Relaxed structures from a DFT study of N at the coincidence interface of Cu(111) with β-Si3N4(0001)

They can include metastable forms and reference structures, such as a clean host or a free molecule. Learned potentials proposed many of the starting structures, and made any amorphous part.

A periodic cell (Cu60N33Si24), relaxed in r2SCAN with the first 23 atoms held:
117
Lattice="7.5849 0 0 -3.7924 6.5687 0 0 0 25.8632" pbc="T T T"
N 2.398 0.211 22.353
N 6.218 1.977 22.353
Si 0.215 2.674 22.405
N 0.006 4.386 22.438
N 2.779 4.402 22.353
Si -1.581 5.061 22.405
Si 1.384 5.423 22.405
Si 2.376 1.151 23.797
Si 5.415 1.488 23.797
N 1.024 2.183 23.835
N 3.799 2.197 23.798
Si 3.604 3.951 23.797
N -2.411 4.607 23.835
N 1.406 6.37 23.835
Cu 0.073 2.855 25.473
Cu -1.353 5.094 25.473
Cu 1.299 5.21 25.473
Cu 3.699 0.677 25.832
Cu 5.165 2.87 25.832
Cu 2.532 3.043 25.832
Cu 1.276 0.68 25.851
Cu 6.373 0.77 25.851
Cu 3.747 5.14 25.851
Cu 0.012 4.361 1.671
Cu 1.267 6.536 1.942
Cu -1.211 2.19 1.97
Cu 1.272 2.184 1.955
Cu 3.803 2.172 1.986
Cu -2.506 4.357 1.953
Cu 2.505 4.386 1.976
Cu -1.259 6.501 1.964
Cu -3.782 6.554 2.01
Cu 0.017 1.426 4.039
Cu 2.533 1.41 4.017
Cu 5.08 1.415 4.008
Cu -1.236 3.621 3.988
Cu 1.258 3.616 3.992
Cu 3.801 3.619 4.024
Cu -2.515 5.793 4.035
Cu 0.018 5.773 3.971
Cu 2.532 5.8 4.032
Cu 3.808 0.657 6.049
Cu 1.268 0.671 6.096
Cu 6.334 0.667 6.087
Cu 0.014 2.862 6.096
Cu 2.529 2.862 6.072
Cu 5.077 2.859 6.054
Cu -1.24 5.045 6.067
Cu 1.271 5.042 6.083
Cu 3.796 5.057 6.102
Cu 3.812 2.106 8.091
Cu 5.07 4.3 8.096
Cu -1.251 6.493 8.125
Cu 1.281 6.488 8.124
Cu 1.28 2.107 8.177
Cu 6.341 2.094 8.159
Cu 0.027 4.293 8.162
Cu 2.526 4.287 8.187
Cu 3.792 6.51 8.188
Cu -1.263 3.571 10.147
Cu 5.07 1.342 10.198
Cu 2.612 1.352 10.165
Cu 3.852 3.535 10.156
Cu -2.5 5.716 10.153
Cu 0.017 5.733 10.167
Cu 2.519 5.716 10.241
Cu 0.002 1.386 10.327
Cu 1.231 3.548 10.313
N 0.862 2.341 12.002
Cu 1.296 0.452 12.19
Cu 3.862 0.549 12.232
Cu 5.152 2.804 12.215
Cu 2.709 2.892 12.217
Cu 3.991 4.945 12.234
Cu 6.277 0.472 12.272
N -0.049 4.42 13.537
N 6.22 1.97 13.643
Si 0.178 2.708 13.556
Si 1.347 5.455 13.647
N 2.525 0.199 13.698
N 2.707 4.387 13.661
Si -1.636 5.094 13.652
N 1.004 2.209 15.041
N 3.796 2.227 15.031
Si 2.411 1.199 15.083
Si 5.38 1.526 15.08
Si 3.567 3.937 15.088
N -2.44 4.641 15.121
N 1.396 6.378 15.13
N 2.378 0.255 16.549
N 6.205 1.976 16.544
Si 0.198 2.684 16.52
N -0.008 4.401 16.523
N 2.777 4.407 16.563
Si -1.588 5.1 16.558
Si 1.381 5.425 16.568
Si 2.406 1.186 18.004
Si 5.382 1.523 18.001
N 1.005 2.201 17.991
N 3.797 2.209 17.998
Si 3.595 3.923 18.007
N -2.412 4.636 18.012
N 1.406 6.371 18.019
N 2.384 0.236 19.456
N 6.211 1.971 19.456
Si 0.205 2.683 19.459
N 0.002 4.397 19.47
N 2.79 4.41 19.462
Si -1.582 5.081 19.469
Si 1.387 5.426 19.474
Si 2.406 1.175 20.91
Si 5.383 1.512 20.908
N 1.008 2.192 20.918
N 3.798 2.201 20.932
Si 3.603 3.917 20.909
N -2.403 4.622 20.924
N 1.408 6.361 20.928

A periodic cell (Cu59N33Si24), relaxed in r2SCAN with the first 23 atoms held:
116
Lattice="7.5849 0 0 -3.7924 6.5687 0 0 0 25.8632" pbc="T T T"
N 2.398 0.211 22.353
N 6.218 1.977 22.353
Si 0.215 2.674 22.405
N 0.006 4.386 22.438
N 2.779 4.402 22.353
Si -1.581 5.061 22.405
Si 1.384 5.423 22.405
Si 2.376 1.151 23.797
Si 5.415 1.488 23.797
N 1.024 2.183 23.835
N 3.799 2.197 23.798
Si 3.604 3.951 23.797
N -2.411 4.607 23.835
N 1.406 6.37 23.835
Cu 0.073 2.855 25.473
Cu -1.353 5.094 25.473
Cu 1.299 5.21 25.473
Cu 3.699 0.677 25.832
Cu 5.165 2.87 25.832
Cu 2.532 3.043 25.832
Cu 1.276 0.68 25.851
Cu 6.373 0.77 25.851
Cu 3.747 5.14 25.851
Cu 0.005 4.355 1.68
Cu 1.261 6.53 1.95
Cu -1.219 2.183 1.98
Cu 1.266 2.179 1.962
Cu 3.797 2.168 1.994
Cu 2.5 4.38 1.98
Cu 5.071 4.351 1.966
Cu -1.264 6.496 1.97
Cu 3.798 6.55 2.018
Cu 2.523 1.401 4.031
Cu 5.067 1.403 4.021
Cu -1.25 3.609 4.009
Cu 1.25 3.605 4.006
Cu 3.786 3.608 4.042
Cu 0.006 5.764 3.989
Cu 2.522 5.787 4.047
Cu 0.007 1.417 4.055
Cu -2.526 5.783 4.051
Cu 3.791 0.645 6.076
Cu 1.256 0.658 6.12
Cu 6.319 0.65 6.099
Cu 0.001 2.848 6.117
Cu 2.514 2.847 6.103
Cu 5.056 2.84 6.079
Cu -1.255 5.029 6.093
Cu 1.256 5.024 6.106
Cu 3.782 5.039 6.129
Cu 3.784 2.085 8.139
Cu 5.054 4.271 8.129
Cu 1.261 6.468 8.139
Cu 1.258 2.098 8.21
Cu 6.32 2.074 8.171
Cu 0.013 4.268 8.209
Cu 2.504 4.266 8.229
Cu -1.273 6.466 8.158
Cu 3.776 6.493 8.205
Cu 2.559 1.333 10.211
Cu 5.031 1.33 10.221
Cu -1.276 3.537 10.195
Cu 3.81 3.497 10.216
Cu -2.532 5.662 10.185
Cu 0 5.712 10.199
Cu 2.492 5.711 10.25
Cu -0.023 1.361 10.324
Cu 1.282 3.525 10.46
N 0.815 2.288 11.913
Cu 1.274 0.433 12.194
Cu 3.844 0.526 12.24
Cu 5.094 2.835 12.242
Cu 3.864 4.902 12.237
Cu 6.253 0.505 12.28
Si 0.2 2.7 13.49
N -0.044 4.419 13.491
N 6.21 1.992 13.636
Si -1.642 5.064 13.644
N 2.498 0.18 13.67
N 2.713 4.468 13.694
Si 1.343 5.456 13.674
N 0.999 2.213 15.002
N 3.784 2.239 15.005
Si 2.406 1.204 15.051
Si 5.366 1.547 15.076
Si 3.556 3.952 15.074
N -2.432 4.625 15.117
N 1.347 6.404 15.138
N 2.368 0.262 16.529
N 6.203 1.981 16.537
Si 0.198 2.687 16.494
N -0.007 4.405 16.509
Si -1.587 5.104 16.548
N 2.777 4.421 16.561
Si 1.377 5.436 16.566
Si 2.403 1.19 17.987
Si 5.382 1.53 17.995
N 1.002 2.206 17.974
N 3.796 2.215 17.988
Si 3.595 3.93 18
N -2.41 4.64 18.006
N 1.402 6.377 18.02
N 2.382 0.241 19.446
Si 0.206 2.686 19.449
N 6.211 1.975 19.453
N 0.003 4.4 19.466
N 2.792 4.414 19.46
Si -1.582 5.085 19.463
Si 1.388 5.429 19.471
Si 2.405 1.176 20.904
Si 5.384 1.513 20.904
N 1.007 2.194 20.914
N 3.798 2.202 20.931
Si 3.604 3.92 20.905
N -2.402 4.625 20.922
N 1.409 6.362 20.929

A periodic cell (Cu59N33Si24), relaxed in r2SCAN with the first 23 atoms held:
116
Lattice="7.5849 0 0 -3.7924 6.5687 0 0 0 25.8632" pbc="T T T"
N 2.398 0.211 22.353
N 6.218 1.977 22.353
Si 0.215 2.674 22.405
N 0.006 4.386 22.438
N 2.779 4.402 22.353
Si -1.581 5.061 22.405
Si 1.384 5.423 22.405
Si 2.376 1.151 23.797
Si 5.415 1.488 23.797
N 1.024 2.183 23.835
N 3.799 2.197 23.798
Si 3.604 3.951 23.797
N -2.411 4.607 23.835
N 1.406 6.37 23.835
Cu 0.073 2.855 25.473
Cu -1.353 5.094 25.473
Cu 1.299 5.21 25.473
Cu 3.699 0.677 25.832
Cu 5.165 2.87 25.832
Cu 2.532 3.043 25.832
Cu 1.276 0.68 25.851
Cu 6.373 0.77 25.851
Cu 3.747 5.14 25.851
Cu 0.017 4.391 1.682
Cu 0.015 0.011 2.019
Cu 5.065 0.001 1.966
Cu -1.205 2.218 1.978
Cu 1.278 2.213 1.968
Cu 3.809 2.201 2
Cu -2.499 4.388 1.957
Cu 2.511 4.416 1.982
Cu -1.252 6.538 1.982
Cu 2.545 1.468 4.048
Cu 5.091 1.475 4.04
Cu -1.226 3.68 3.998
Cu 1.27 3.675 4.011
Cu 3.812 3.678 4.036
Cu 0.026 5.838 4.011
Cu 0.027 1.48 4.058
Cu -2.503 5.85 4.054
Cu 2.543 5.859 4.059
Cu 1.286 0.746 6.138
Cu 3.827 0.744 6.104
Cu 6.35 0.748 6.135
Cu 2.551 2.948 6.096
Cu 5.086 2.947 6.09
Cu 0.022 2.952 6.104
Cu -1.231 5.132 6.101
Cu 1.288 5.133 6.125
Cu 3.817 5.142 6.121
Cu -2.501 4.418 8.146
Cu 0.015 0.024 8.25
Cu 2.582 0.022 8.211
Cu 5.095 0.026 8.22
Cu -1.243 2.215 8.183
Cu 1.289 2.226 8.15
Cu 3.821 2.218 8.156
Cu 0.024 4.424 8.193
Cu 2.569 4.427 8.208
Cu 2.534 1.53 10.211
Cu 5.079 1.504 10.25
Cu -1.236 3.7 10.198
Cu 1.287 3.678 10.205
Cu 3.855 3.664 10.241
Cu -2.457 5.87 10.248
Cu 0.023 1.548 10.267
Cu 0.067 5.83 10.351
Cu 2.606 5.915 10.437
N 1.353 6.151 11.903
Cu 1.206 0.888 12.247
Cu 3.736 0.87 12.27
Cu 5.216 2.928 12.251
Cu 2.476 2.989 12.262
Cu 4.072 5.073 12.26
N 0.016 4.37 13.528
Si 1.403 5.426 13.49
N 6.234 2.067 13.642
Si 0.232 2.654 13.644
N 2.787 4.407 13.617
N 2.405 0.17 13.658
Si -1.582 5.023 13.653
Si 5.413 1.508 15.023
N 3.806 2.184 14.989
N 1.418 6.353 15.004
Si 2.42 1.15 15.082
N 1.039 2.185 15.117
Si 3.594 3.904 15.062
N -2.412 4.603 15.123
N 6.208 1.944 16.528
Si 0.197 2.668 16.549
N 0.006 4.386 16.512
N 2.793 4.397 16.527
Si 1.394 5.42 16.489
N 2.402 0.224 16.553
Si -1.575 5.072 16.56
Si 2.412 1.17 18
Si 5.382 1.504 17.98
N 1.007 2.182 18.008
N 3.798 2.199 17.982
Si 3.595 3.915 17.987
N -2.408 4.62 18.01
N 1.409 6.351 17.972
N 6.207 1.956 19.446
N 2.792 4.405 19.447
Si 1.386 5.418 19.445
N 2.39 0.225 19.456
Si 0.201 2.67 19.464
N 0.002 4.385 19.465
Si -1.582 5.071 19.468
Si 2.407 1.171 20.906
Si 5.382 1.504 20.901
N 1.006 2.185 20.923
N 3.797 2.198 20.929
Si 3.601 3.916 20.901
N -2.404 4.619 20.924
N 1.408 6.352 20.914

A periodic cell (Cu60N33Si24), relaxed in r2SCAN with the first 23 atoms held:
117
Lattice="7.5849 0 0 -3.7924 6.5687 0 0 0 25.8632" pbc="T T T"
N 2.398 0.211 22.353
N 6.218 1.977 22.353
Si 0.215 2.674 22.405
N 0.006 4.386 22.438
N 2.779 4.402 22.353
Si -1.581 5.061 22.405
Si 1.384 5.423 22.405
Si 2.376 1.151 23.797
Si 5.415 1.488 23.797
N 1.024 2.183 23.835
N 3.799 2.197 23.798
Si 3.604 3.951 23.797
N -2.411 4.607 23.835
N 1.406 6.37 23.835
Cu 0.073 2.855 25.473
Cu -1.353 5.094 25.473
Cu 1.299 5.21 25.473
Cu 3.699 0.677 25.832
Cu 5.165 2.87 25.832
Cu 2.532 3.043 25.832
Cu 1.276 0.68 25.851
Cu 6.373 0.77 25.851
Cu 3.747 5.14 25.851
Cu 0.006 4.387 1.667
Cu 1.266 2.21 1.937
Cu -2.509 4.383 1.938
Cu 1.26 6.567 1.938
Cu 0.006 0.008 2.002
Cu -1.215 2.215 1.956
Cu 3.798 2.198 1.978
Cu 2.496 4.416 1.954
Cu -1.265 6.529 1.956
Cu 0.006 1.478 4.01
Cu 2.523 1.46 3.998
Cu 5.069 1.468 3.999
Cu -1.245 3.671 3.961
Cu 1.248 3.669 3.958
Cu 3.79 3.671 3.999
Cu -2.522 5.84 4.01
Cu 0.004 5.828 3.96
Cu 2.521 5.849 4.009
Cu 3.79 0.733 6.037
Cu -0.001 2.938 6.042
Cu 2.517 2.936 6.036
Cu 5.061 2.938 6.037
Cu -1.264 5.119 6.043
Cu 1.256 5.12 6.041
Cu 1.252 0.739 6.057
Cu 6.325 0.739 6.057
Cu 3.789 5.131 6.056
Cu -0.008 0.014 8.146
Cu 2.508 0.015 8.106
Cu 5.062 0.013 8.094
Cu -1.262 2.193 8.104
Cu 1.252 2.194 8.096
Cu 3.786 2.203 8.063
Cu -2.541 4.405 8.093
Cu -0.007 4.393 8.09
Cu 2.526 4.406 8.105
Cu 2.484 1.452 10.138
Cu 5.093 1.451 10.135
Cu -1.244 3.688 10.121
Cu 1.222 3.678 10.125
Cu 3.784 3.709 10.134
Cu -0.002 5.817 10.122
Cu -0.001 1.493 10.22
Cu -2.523 5.845 10.215
Cu 2.504 5.845 10.22
N 3.794 2.204 11.352
Cu 6.293 0.62 12.249
Cu 1.174 0.82 12.249
Cu 3.909 5.154 12.249
Cu 3.872 0.496 12.301
Cu 2.271 2.98 12.301
Cu 5.232 3.124 12.301
Si 0.293 2.674 13.65
N 0.002 4.39 13.599
Si -1.629 4.994 13.649
Si 1.343 5.498 13.649
N 2.411 0.143 13.657
N 6.267 2.03 13.657
N 2.705 4.421 13.657
N 3.796 2.198 14.984
Si 2.425 1.137 15.082
Si 5.4 1.542 15.082
N 1.039 2.169 15.144
Si 3.562 3.915 15.082
N -2.437 4.601 15.144
N 1.408 6.394 15.144
N 0.004 4.388 16.543
N 2.404 0.22 16.561
N 6.205 1.982 16.561
Si 0.207 2.673 16.572
N 2.779 4.392 16.561
Si -1.584 5.069 16.571
Si 1.387 5.421 16.571
Si 2.413 1.165 18.008
Si 5.382 1.515 18.009
N 1.01 2.178 18.025
N 3.797 2.197 17.995
Si 3.595 3.912 18.008
N -2.412 4.621 18.025
N 1.415 6.362 18.026
N 2.393 0.223 19.464
N 6.209 1.968 19.464
Si 0.205 2.673 19.477
N 0.005 4.387 19.479
N 2.79 4.401 19.464
Si -1.58 5.07 19.477
Si 1.389 5.417 19.477
Si 2.409 1.17 20.91
Si 5.381 1.507 20.911
N 1.01 2.185 20.929
N 3.798 2.197 20.935
Si 3.603 3.913 20.91
N -2.404 4.617 20.929
N 1.409 6.358 20.93

A periodic cell (Cu60N33Si24), relaxed in r2SCAN with the first 23 atoms held:
117
Lattice="7.5849 0 0 -3.7924 6.5687 0 0 0 25.8632" pbc="T T T"
N 2.398 0.211 22.353
N 6.218 1.977 22.353
Si 0.215 2.674 22.405
N 0.006 4.386 22.438
N 2.779 4.402 22.353
Si -1.581 5.061 22.405
Si 1.384 5.423 22.405
Si 2.376 1.151 23.797
Si 5.415 1.488 23.797
N 1.024 2.183 23.835
N 3.799 2.197 23.798
Si 3.604 3.951 23.797
N -2.411 4.607 23.835
N 1.406 6.37 23.835
Cu 0.073 2.855 25.473
Cu -1.353 5.094 25.473
Cu 1.299 5.21 25.473
Cu 3.699 0.677 25.832
Cu 5.165 2.87 25.832
Cu 2.532 3.043 25.832
Cu 1.276 0.68 25.851
Cu 6.373 0.77 25.851
Cu 3.747 5.14 25.851
Cu 0.006 4.386 1.662
Cu 1.265 2.21 1.934
Cu -2.509 4.384 1.934
Cu 1.261 6.564 1.935
Cu 0.005 0.007 2
Cu -1.213 2.216 1.954
Cu 3.798 2.197 1.969
Cu 2.493 4.416 1.952
Cu -1.264 6.526 1.952
Cu 0.008 1.478 4.008
Cu 2.526 1.458 3.985
Cu 5.07 1.469 3.985
Cu -1.245 3.673 3.956
Cu 1.246 3.665 3.954
Cu 3.79 3.667 3.984
Cu -2.521 5.839 4.008
Cu 0.006 5.826 3.956
Cu 2.52 5.848 4.007
Cu 1.26 0.742 6.044
Cu 3.795 0.735 6.019
Cu 6.318 0.742 6.045
Cu -0.006 2.943 6.044
Cu 2.515 2.931 6.02
Cu 5.055 2.939 6.019
Cu -1.259 5.118 6.044
Cu 1.252 5.114 6.044
Cu 3.787 5.121 6.044
Cu -0.007 0.013 8.084
Cu 2.532 0.028 8.089
Cu 5.054 0.017 8.08
Cu 1.257 2.199 8.079
Cu 3.785 2.202 8.07
Cu 6.297 2.206 8.09
Cu -2.538 4.396 8.078
Cu -0.007 4.392 8.114
Cu 2.528 4.378 8.092
Cu -0.047 1.58 10.133
Cu 1.242 3.647 10.132
Cu -1.279 3.685 10.13
Cu -2.425 5.835 10.129
Cu 0.014 5.848 10.129
Cu 2.448 5.765 10.137
Cu 2.54 1.52 10.172
Cu 4.999 1.467 10.175
Cu 3.816 3.623 10.173
N -0.004 0.014 11.216
Cu 3.724 0.643 12.243
Cu 5.176 2.924 12.244
Cu 2.474 3.037 12.243
Cu 6.085 0.583 12.274
Cu 1.242 1.02 12.273
Cu 4.049 5 12.271
N 0.002 4.39 13.525
N 2.402 0.143 13.671
N 6.271 2.024 13.671
Si 0.298 2.676 13.654
N 2.709 4.434 13.67
Si -1.631 4.991 13.653
Si 1.339 5.503 13.655
N 3.795 2.2 14.983
Si 2.42 1.143 15.085
Si 5.398 1.537 15.086
Si 3.568 3.919 15.085
N 1.044 2.191 15.152
N -2.421 4.587 15.152
N 1.386 6.39 15.153
N 0.003 4.389 16.543
N 2.396 0.224 16.564
N 6.206 1.974 16.565
Si 0.204 2.674 16.578
N 2.785 4.399 16.564
Si -1.582 5.072 16.577
Si 1.388 5.419 16.578
Si 2.411 1.168 18.011
Si 5.382 1.514 18.012
N 1.009 2.182 18.029
N 3.796 2.198 17.995
Si 3.597 3.913 18.011
N -2.409 4.621 18.029
N 1.412 6.362 18.03
N 2.392 0.224 19.465
N 6.209 1.968 19.466
Si 0.204 2.674 19.481
N 0.005 4.387 19.481
N 2.791 4.401 19.466
Si -1.579 5.071 19.48
Si 1.389 5.417 19.481
Si 2.409 1.171 20.912
Si 5.381 1.508 20.913
N 1.011 2.185 20.93
N 3.798 2.197 20.934
Si 3.604 3.913 20.912
N -2.404 4.617 20.93
N 1.409 6.358 20.931

A periodic cell (Cu59N33Si24), relaxed in r2SCAN with the first 23 atoms held:
116
Lattice="7.5849 0 0 -3.7924 6.5687 0 0 0 25.8632" pbc="T T T"
N 2.398 0.211 22.353
N 6.218 1.977 22.353
Si 0.215 2.674 22.405
N 0.006 4.386 22.438
N 2.779 4.402 22.353
Si -1.581 5.061 22.405
Si 1.384 5.423 22.405
Si 2.376 1.151 23.797
Si 5.415 1.488 23.797
N 1.024 2.183 23.835
N 3.799 2.197 23.798
Si 3.604 3.951 23.797
N -2.411 4.607 23.835
N 1.406 6.37 23.835
Cu 0.073 2.855 25.473
Cu -1.353 5.094 25.473
Cu 1.299 5.21 25.473
Cu 3.699 0.677 25.832
Cu 5.165 2.87 25.832
Cu 2.532 3.043 25.832
Cu 1.276 0.68 25.851
Cu 6.373 0.77 25.851
Cu 3.747 5.14 25.851
Cu -0.012 4.38 1.672
Cu 7.574 0.002 2.007
Cu -1.237 2.208 1.97
Cu 1.248 2.205 1.953
Cu 3.777 2.192 1.989
Cu 2.481 4.409 1.972
Cu 5.054 4.376 1.956
Cu -1.283 6.524 1.97
Cu 1.246 6.56 1.953
Cu -0.034 1.465 4.031
Cu 2.485 1.451 4.026
Cu 5.029 1.456 4.019
Cu -1.287 3.66 3.98
Cu 1.212 3.657 3.987
Cu 3.748 3.658 4.038
Cu -2.57 5.831 4.04
Cu -0.031 5.816 3.982
Cu 2.492 5.84 4.04
Cu 1.185 0.729 6.094
Cu 3.737 0.718 6.068
Cu 6.267 0.726 6.093
Cu -0.062 2.924 6.065
Cu 2.454 2.917 6.102
Cu 5.007 2.918 6.071
Cu -1.331 5.107 6.062
Cu 1.222 5.109 6.074
Cu 3.717 5.092 6.136
Cu -0.082 4.416 8.045
Cu 2.418 0.042 8.134
Cu 5.006 0.027 8.126
Cu 3.73 2.182 8.137
Cu 5.003 4.368 8.15
Cu 1.158 2.167 8.167
Cu 6.26 2.172 8.156
Cu 3.693 6.52 8.192
Cu 2.432 4.309 8.31
N 0.901 4.453 9.73
Cu -0.045 1.338 10.234
Cu 5.061 1.483 10.23
Cu 2.49 1.567 10.213
Cu -0.98 3.637 10.192
Cu 3.948 3.624 10.24
Cu -2.557 5.823 10.232
Cu -0.121 5.997 10.165
Cu 2.337 5.642 10.414
Cu 1.244 0.884 12.236
Cu 2.487 3.006 12.22
Cu 5.217 3.001 12.238
Cu 6.286 0.619 12.267
Cu 3.811 0.735 12.268
Cu 3.986 5.129 12.266
N 0.05 4.395 13.458
Si 0.326 2.663 13.598
N 2.745 4.4 13.644
Si -1.587 5.016 13.61
Si 1.404 5.499 13.605
N 2.473 0.157 13.655
N 6.285 2.054 13.652
N 3.829 2.199 14.986
Si 2.451 1.148 15.074
Si 5.429 1.538 15.07
N 1.065 2.187 15.113
Si 3.609 3.916 15.067
N -2.386 4.601 15.113
N 1.436 6.386 15.111
N 6.232 1.974 16.549
Si 0.23 2.675 16.549
N 0.031 4.391 16.511
N 2.817 4.399 16.542
Si 1.418 5.42 16.548
N 2.42 0.228 16.551
Si -1.555 5.075 16.553
Si 2.429 1.17 18.002
Si 5.402 1.513 17.997
N 1.027 2.186 18.011
N 3.817 2.199 17.985
Si 3.619 3.915 17.998
N -2.386 4.622 18.008
N 1.433 6.359 18.006
N 2.402 0.227 19.458
N 6.222 1.965 19.457
Si 0.217 2.674 19.468
N 0.018 4.388 19.467
N 2.807 4.404 19.452
Si -1.567 5.073 19.47
Si 1.403 5.418 19.465
Si 2.414 1.171 20.91
Si 5.388 1.507 20.906
N 1.015 2.187 20.925
N 3.804 2.198 20.929
Si 3.609 3.915 20.908
N -2.396 4.618 20.922
N 1.416 6.356 20.922

A slab (Cu60N33Si24), relaxed in r2SCAN with the first 23 atoms held:
117
Lattice="7.5849 0 0 -3.7924 6.5687 0 0 0 37.65" pbc="T T F"
N 2.398 0.211 15.464
N 6.218 1.977 15.464
Si 0.215 2.674 15.516
N 0.006 4.386 15.549
N 2.779 4.402 15.464
Si -1.581 5.061 15.516
Si 1.384 5.423 15.516
Si 2.376 1.151 16.909
Si 5.415 1.488 16.909
N 1.024 2.183 16.947
N 3.798 2.197 16.91
Si 3.604 3.951 16.909
N -2.411 4.607 16.947
N 1.406 6.37 16.947
Cu 0.073 2.856 18.585
Cu -1.353 5.094 18.585
Cu 1.298 5.21 18.585
Cu 3.698 0.677 18.944
Cu 5.165 2.87 18.944
Cu 2.532 3.043 18.944
Cu 1.276 0.68 18.962
Cu 6.373 0.77 18.962
Cu 3.747 5.14 18.962
N 0.006 4.386 6.496
N 2.366 0.26 6.712
N 6.191 1.925 6.712
N 2.837 4.405 6.712
Si -0.025 2.71 6.966
Si 1.473 5.198 6.966
Si -1.431 5.251 6.966
Si 2.403 1.184 8.116
Si 5.373 1.495 8.116
Si 3.619 3.911 8.116
N 3.798 2.197 8.156
N 1.031 2.269 8.218
N -2.34 4.557 8.218
N 1.327 6.332 8.218
N 2.35 0.248 9.64
N 6.21 1.917 9.64
N 0.006 4.386 9.644
N 2.835 4.425 9.64
Si 0.184 2.659 9.695
Si -1.579 5.095 9.695
Si 1.412 5.404 9.695
Si 2.412 1.171 11.1
Si 5.38 1.509 11.1
N 1.013 2.193 11.131
N 3.798 2.197 11.11
Si 3.603 3.911 11.1
N -2.397 4.611 11.131
N 1.402 6.355 11.131
N 2.387 0.226 12.563
N 6.211 1.96 12.563
Si 0.203 2.672 12.588
N 0.006 4.386 12.589
N 2.797 4.404 12.563
Si -1.577 5.072 12.588
Si 1.392 5.414 12.588
Si 2.409 1.169 14.017
Si 5.383 1.508 14.017
N 1.01 2.185 14.037
N 3.798 2.197 14.043
Si 3.603 3.913 14.017
N -2.403 4.617 14.037
N 1.41 6.357 14.038
Cu 0.004 4.385 20.647
Cu -1.217 2.212 20.941
Cu 1.266 2.208 20.927
Cu -2.513 4.38 20.927
Cu 2.494 4.413 20.942
Cu -1.268 6.525 20.94
Cu 1.258 6.565 20.926
Cu 0.004 0.007 20.985
Cu 3.796 2.194 20.954
Cu 0.001 1.475 23.007
Cu 2.524 1.457 22.99
Cu 5.063 1.467 22.991
Cu -1.25 3.666 22.956
Cu 1.242 3.666 22.953
Cu 3.784 3.661 22.99
Cu -2.528 5.839 23.007
Cu -0.002 5.825 22.955
Cu 2.517 5.845 23.005
Cu 3.79 0.727 25.039
Cu 2.511 2.927 25.039
Cu 5.055 2.934 25.039
Cu -1.268 5.111 25.05
Cu 1.25 5.114 25.049
Cu 1.253 0.737 25.059
Cu 6.318 0.732 25.06
Cu -0.004 2.934 25.05
Cu 3.787 5.12 25.058
Cu 2.511 0.007 27.106
Cu 5.051 0.004 27.112
Cu 7.573 0.008 27.146
Cu 1.245 2.195 27.113
Cu 3.78 2.196 27.088
Cu 6.313 2.195 27.104
Cu -0.014 4.387 27.122
Cu 2.516 4.393 27.104
Cu 5.043 4.394 27.114
Cu 2.487 1.456 29.133
Cu 5.061 1.452 29.131
Cu 3.777 3.684 29.132
Cu -0.021 1.5 29.211
Cu -1.269 3.667 29.168
Cu 1.233 3.666 29.171
Cu -2.518 5.836 29.21
Cu -0.016 5.831 29.168
Cu 2.487 5.828 29.211
Cu 3.769 0.777 31.099
Cu 2.555 2.908 31.1
Cu 5.005 2.896 31.098
Cu 1.32 0.797 31.229
Cu 6.216 0.766 31.229
Cu 3.792 5.02 31.23
N 7.569 0.005 32.139
